Relaxed structures: Aea2 Si2CN4(100) on Fm-3m PbSe(110)

3 cells of Si2CN4(100) on 4 of PbSe(110), with [01-1] along [1-1-2]; the film is strained by +3.8% and +1.8% in the plane and −1.8% along its normal. The learned potential PET-MAD placed the film on the substrate, for up to three pairs of terminations. DFT then relaxed up to 6 Å on each side of the interface, with the rest of the substrate held and the rest of the film rigid, and the same atoms of each slab alone.

The strained slab of Aea2 Si2CN4(100) alone (21 C, 84 N and 42 Si atoms), relaxed in r2SCAN+rVV10:
147
Lattice="4.3452 6.145 0 -13.0356 6.145 0 0 0 30.72" pbc="T T F"
N -4.667 3.33 6.678
N 2.575 5.378 6.678
N -7.564 7.427 6.678
Si -3.461 2.389 7.193
N -1.855 2.816 7.157
C -0.953 3.641 7.249
C -11.092 5.689 7.249
Si -6.357 6.486 7.193
N -4.752 6.913 7.157
C -3.85 7.738 7.249
Si -9.254 10.583 7.193
N -7.649 11.01 7.157
N -0.034 4.398 7.34
N -10.173 6.447 7.34
N -2.93 8.495 7.34
Si -5.948 3.395 7.739
Si 1.294 5.444 7.739
Si -8.845 7.492 7.739
N -6.666 4.992 7.991
N 0.576 7.04 7.991
N -9.563 9.089 7.991
N -5.352 2.853 9.323
N 1.89 4.901 9.323
N -8.249 6.949 9.323
Si -7.589 5.33 9.464
Si -0.347 7.378 9.464
Si -10.486 9.427 9.464
N 1.299 2.146 9.719
N -8.84 4.194 9.719
N -1.598 6.242 9.719
C 0.312 1.48 9.945
C -2.585 5.576 9.945
C -5.482 9.673 9.945
N -0.649 0.775 10.162
N -3.546 4.872 10.162
N -6.442 8.969 10.162
Si -5.027 4.07 10.514
Si 2.215 6.118 10.514
Si -7.923 8.166 10.514
N -6.341 5.221 10.683
N 0.9 7.269 10.683
N -9.238 9.317 10.683
N -4.882 3.181 12.005
N 2.36 5.23 12.005
N -7.779 7.278 12.005
Si -3.579 2.018 12.174
Si -6.476 6.115 12.174
Si -9.373 10.212 12.174
N -2.048 2.711 12.522
N -4.945 6.808 12.522
N -7.842 10.904 12.522
C -1.158 3.523 12.674
C -11.297 5.571 12.674
C -4.055 7.619 12.674
N -0.24 4.294 12.823
N -10.379 6.343 12.823
N -3.137 8.391 12.823
Si -6.171 3.285 13.182
Si 1.071 5.333 13.182
Si -9.067 7.382 13.182
N -6.832 4.893 13.359
N 0.41 6.942 13.359
N -9.729 8.99 13.359
N -5.386 2.843 14.668
N 1.856 4.891 14.668
N -8.283 6.94 14.668
Si -7.614 5.335 14.847
Si -0.372 7.383 14.847
Si -10.511 9.431 14.847
N 1.205 2.252 15.202
N -8.934 4.301 15.202
N -1.692 6.349 15.202
C 0.283 1.483 15.356
C -2.614 5.58 15.356
C -5.511 9.676 15.356
N -0.605 0.668 15.506
N -3.502 4.764 15.506
N -6.398 8.861 15.506
Si -5.029 4.063 15.856
Si 2.213 6.111 15.856
Si -7.926 8.16 15.856
N -6.329 5.228 16.029
N 0.914 7.277 16.029
N -9.225 9.325 16.029
N -4.882 3.181 17.354
N 2.36 5.23 17.354
N -7.779 7.278 17.354
Si -3.579 2.018 17.523
Si -6.476 6.115 17.523
Si -9.373 10.212 17.523
N -2.048 2.711 17.872
N -4.945 6.808 17.872
N -7.842 10.904 17.872
C -1.158 3.523 18.024
C -11.297 5.571 18.024
C -4.055 7.619 18.024
N -0.24 4.294 18.173
N -10.379 6.343 18.173
N -3.137 8.391 18.173
Si -6.171 3.285 18.531
Si 1.071 5.333 18.531
Si -9.067 7.382 18.531
N -6.832 4.893 18.709
N 0.41 6.942 18.709
N -9.729 8.99 18.709
N -5.389 2.839 20.023
N 1.853 4.887 20.023
N -8.286 6.936 20.023
Si -7.632 5.319 20.188
Si -0.39 7.367 20.188
Si -10.529 9.415 20.188
N 1.234 2.164 20.538
N -8.905 4.212 20.538
N -1.663 6.261 20.538
C 0.257 1.483 20.747
C -2.64 5.58 20.747
C -5.537 9.677 20.747
N -0.69 0.762 20.969
N -3.587 4.858 20.969
N -6.483 8.955 20.969
Si -5.07 4.058 21.236
Si 2.172 6.107 21.236
Si -7.967 8.155 21.236
N -6.38 5.217 21.387
N 0.862 7.265 21.387
N -9.277 9.314 21.387
N -5.046 3.087 22.718
N 2.196 5.135 22.718
N -7.942 7.184 22.718
Si -3.792 1.872 22.972
Si -6.689 5.968 22.972
Si -9.586 10.065 22.972
N -2.362 2.784 23.355
C -1.345 3.401 23.428
C -11.484 5.449 23.428
N -5.259 6.881 23.355
C -4.242 7.497 23.428
N -8.155 10.978 23.355
Si -6.565 3.299 23.492
N -0.256 3.964 23.492
Si 0.677 5.347 23.492
N -10.395 6.012 23.492
Si -9.462 7.396 23.492
N -3.153 8.06 23.492
N -7.069 4.736 24.03
N 0.173 6.784 24.03
N -9.966 8.832 24.03
